Relaxed surfaces of Ba2SrZrW2O5N4 (Cc)

Miller indices refer to the conventional cell with roughly a = 4.1 Å, b = 50.7 Å, c = 4.1 Å, beta = 89.4°. A slab's termination, or an adsorbate's site, needn't be the most stable one. Unless it was free, the lattice is the bulk crystal's, which may come from another functional.

A (010) slab (4 Ba, 8 N, 10 O, 2 Sr, 4 W and 2 Zr atoms), relaxed in r2SCAN+rVV10:
30
Lattice="4.0929 0 0 -0.0559 4.1734 0 0 0 38.109" pbc="T T F"
O 0.096 2.987 7.922
Ba 2.008 1.08 7.989
W 3.951 3.243 9.829
N 0.067 0.883 9.874
N 2.131 3.026 9.869
Sr 1.995 1.108 11.819
O 0.141 2.923 11.787
N 0.071 0.878 13.713
N 2.14 3.029 13.688
W 3.946 3.247 13.71
Ba 2.053 1.039 15.712
O 0.064 3.017 15.688
O 2.083 3.104 17.547
Zr 0.025 3.089 17.815
O 0.064 1.003 18.129
O 0.036 3.09 19.98
Zr 0.053 1.002 20.294
O 2.111 1.017 20.562
O 0.091 0.93 22.421
Ba 2.025 3.125 22.397
N 2.168 0.942 24.421
W 3.974 1.16 24.399
N 0.043 2.965 24.396
O 0.169 0.836 26.322
Sr 1.967 3.194 26.29
N 2.159 0.939 28.24
N 0.039 2.97 28.235
W 3.979 1.156 28.28
Ba 1.98 3.167 30.12
O 0.124 0.9 30.187

A (010) slab (8 Ba, 16 N, 20 O, 4 Sr, 8 W and 4 Zr atoms), relaxed in r2SCAN+rVV10 with the first 32 atoms held:
60
Lattice="4.0929 0 0 -0.0559 4.1734 0 0 0 63.0822" pbc="T T F"
O 0.064 1.004 18.129
O 0.036 3.09 19.98
Zr 0.053 1.003 20.293
O 2.111 1.018 20.56
O 0.092 0.93 22.419
Ba 2.025 3.126 22.396
N 2.169 0.944 24.42
W 3.974 1.16 24.396
N 0.041 2.965 24.395
O 0.172 0.834 26.32
Sr 1.967 3.192 26.299
N 2.161 0.947 28.235
N 0.032 2.968 28.226
W 3.976 1.159 28.266
Ba 2.001 3.139 30.139
O 0.109 0.92 30.209
Ba 4.075 1.052 32.943
O 2.128 3.007 32.873
N 0.087 3.033 34.847
W 1.902 3.245 34.816
N 2.106 0.881 34.856
Sr 4.042 1.106 36.784
O 2.191 2.921 36.762
N 2.116 0.878 38.687
N 0.094 3.031 38.662
W 1.9 3.247 38.686
Ba 0.007 1.039 40.686
O 2.111 3.017 40.663
O 0.037 3.105 42.523
Zr 2.071 3.089 42.789
O 2.111 1.004 43.102
O 2.083 3.09 44.953
O 0.097 2.985 7.922
Ba 2.008 1.08 7.987
W 3.952 3.242 9.83
N 0.065 0.882 9.874
N 2.132 3.028 9.869
Sr 1.995 1.108 11.82
O 0.143 2.922 11.788
N 0.069 0.878 13.713
N 2.14 3.031 13.69
W 3.946 3.247 13.711
Ba 2.053 1.039 15.714
O 0.064 3.017 15.689
O 2.083 3.105 17.549
Zr 0.025 3.089 17.816
Zr 2.099 1.003 45.267
O 0.065 1.018 45.533
O 2.138 0.93 47.393
Ba -0.021 3.126 47.368
N 0.122 0.945 49.393
W 1.928 1.16 49.371
N 2.087 2.965 49.369
O 2.217 0.835 51.295
Sr 4.014 3.194 51.263
N 0.114 0.941 53.213
N 2.084 2.969 53.208
W 1.933 1.156 53.252
Ba 4.027 3.167 55.095
O 2.172 0.899 55.16
